Relaxed structures: YAgPd6O8

One point defect at a time was put into YAgPd6O8: Pd interstitial; H interstitial. The perfect cell has 32 atoms. Its lattice was held, and the atoms relaxed.

YAgPd6O8 (Pm-3), relaxed in r2SCAN:
{"group": "Pm-3", "cell": {"a": 5.776}, "sites": [["Ag", "1a", 0, 0, 0], ["O", "8i", 0.2615, 0.2615, 0.2615], ["Pd", "6f", 0, 0.5, 0.2492], ["Y", "1b", 0.5, 0.5, 0.5]]}

YAgPd6O8 (Pm-3), relaxed in PBEsol:
{"group": "Pm-3", "cell": {"a": 5.738}, "sites": [["Ag", "1a", 0, 0, 0], ["O", "8i", 0.2611, 0.2611, 0.2611], ["Pd", "6f", 0, 0.5, 0.2493], ["Y", "1b", 0.5, 0.5, 0.5]]}

YAgPd6O8 (Pm-3), relaxed in r2SCAN+D3(BJ):
{"group": "Pm-3", "cell": {"a": 5.754}, "sites": [["Ag", "1a", 0, 0, 0], ["O", "8i", 0.2613, 0.2613, 0.2613], ["Pd", "6f", 0, 0.5, 0.249], ["Y", "1b", 0.5, 0.5, 0.5]]}

A neutral Pd interstitial in YAgPd6O8 (Pm-3), 32-atom cell, relaxed in r2SCAN:
{"group": "Fmm2", "cell": {"a": 11.551, "b": 11.551, "c": 11.551}, "sites": [["Ag", "8c", 0, 0.2278, 0.7638], ["O", "16e", 0.1228, 0.1208, 0.6128], ["O", "16e", 0.1286, 0.1207, 0.3655], ["O", "16e", 0.1346, 0.1159, 0.8796], ["O", "16e", 0.1633, 0.1239, 0.1039], ["Pd", "4a", 0, 0, 0.3537], ["Pd", "4a", 0, 0, 0.6157], ["Pd", "4a", 0, 0, 0.8778], ["Pd", "8c", 0, 0.1054, 0.1174], ["Pd", "16e", 0.1308, 0.2468, 0.4904], ["Pd", "16e", 0.2413, 0.1267, 0.743], ["Y", "8d", 0.2369, 0, 0.4879]]}

A neutral Pd interstitial in YAgPd6O8 (Pm-3), 32-atom cell, relaxed in PBEsol:
{"group": "Fmm2", "cell": {"a": 11.477, "b": 11.477, "c": 11.477}, "sites": [["Ag", "8c", 0, 0.2269, 0.7645], ["O", "16e", 0.1226, 0.1212, 0.6132], ["O", "16e", 0.1282, 0.1212, 0.3648], ["O", "16e", 0.1352, 0.1155, 0.8799], ["O", "16e", 0.1634, 0.1236, 0.1038], ["Pd", "4a", 0, 0, 0.3526], ["Pd", "4a", 0, 0, 0.616], ["Pd", "4a", 0, 0, 0.8781], ["Pd", "8c", 0, 0.106, 0.1173], ["Pd", "16e", 0.1309, 0.247, 0.4903], ["Pd", "16e", 0.2414, 0.1268, 0.7432], ["Y", "8d", 0.2357, 0, 0.4878]]}

A neutral Pd interstitial in YAgPd6O8 (Pm-3), 32-atom cell, relaxed in r2SCAN+D3(BJ):
{"group": "Fmm2", "cell": {"a": 11.508, "b": 11.508, "c": 11.508}, "sites": [["Ag", "8c", 0, 0.2276, 0.7638], ["O", "16e", 0.1226, 0.1211, 0.613], ["O", "16e", 0.1283, 0.121, 0.3651], ["O", "16e", 0.1347, 0.1158, 0.8798], ["O", "16e", 0.1636, 0.1237, 0.1038], ["Pd", "4a", 0, 0, 0.3532], ["Pd", "4a", 0, 0, 0.6159], ["Pd", "4a", 0, 0, 0.8779], ["Pd", "8c", 0, 0.1054, 0.1174], ["Pd", "16e", 0.1307, 0.2469, 0.4903], ["Pd", "16e", 0.2412, 0.1268, 0.7431], ["Y", "8d", 0.2364, 0, 0.4878]]}

A neutral H interstitial in YAgPd6O8 (Pm-3), 32-atom cell, relaxed in r2SCAN:
{"group": "Fmmm", "cell": {"a": 11.551, "b": 11.551, "c": 11.551}, "sites": [["Ag", "8g", 0.249, 0, 0.5], ["H", "4a", 0, 0, 0], ["O", "32p", 0.1193, 0.1305, 0.3693], ["O", "32p", 0.1198, 0.1325, 0.1313], ["Pd", "8h", 0, 0.1238, 0.5], ["Pd", "8h", 0, 0.1368, 0], ["Pd", "16j", 0.25, 0.25, 0.1253], ["Pd", "16n", 0.1252, 0, 0.2497], ["Y", "8c", 0, 0.25, 0.25]]}

A neutral H interstitial in YAgPd6O8 (Pm-3), 32-atom cell, relaxed in PBEsol:
{"group": "Fmmm", "cell": {"a": 11.477, "b": 11.477, "c": 11.477}, "sites": [["Ag", "8g", 0.2485, 0, 0.5], ["H", "4a", 0, 0, 0], ["O", "32p", 0.1195, 0.1302, 0.3694], ["O", "32p", 0.1202, 0.1324, 0.1311], ["Pd", "8h", 0, 0.1232, 0.5], ["Pd", "8h", 0, 0.138, 0], ["Pd", "16j", 0.25, 0.25, 0.1255], ["Pd", "16n", 0.1253, 0, 0.2494], ["Y", "8c", 0, 0.25, 0.25]]}

A neutral H interstitial in YAgPd6O8 (Pm-3), 32-atom cell, relaxed in r2SCAN+D3(BJ):
{"group": "Fmmm", "cell": {"a": 11.508, "b": 11.508, "c": 11.508}, "sites": [["Ag", "8g", 0.2491, 0, 0.5], ["H", "4a", 0, 0, 0], ["O", "32p", 0.1194, 0.1303, 0.3694], ["O", "32p", 0.1199, 0.1324, 0.1311], ["Pd", "8h", 0, 0.1235, 0.5], ["Pd", "8h", 0, 0.137, 0], ["Pd", "16j", 0.25, 0.25, 0.1251], ["Pd", "16n", 0.1253, 0, 0.2496], ["Y", "8c", 0, 0.25, 0.25]]}
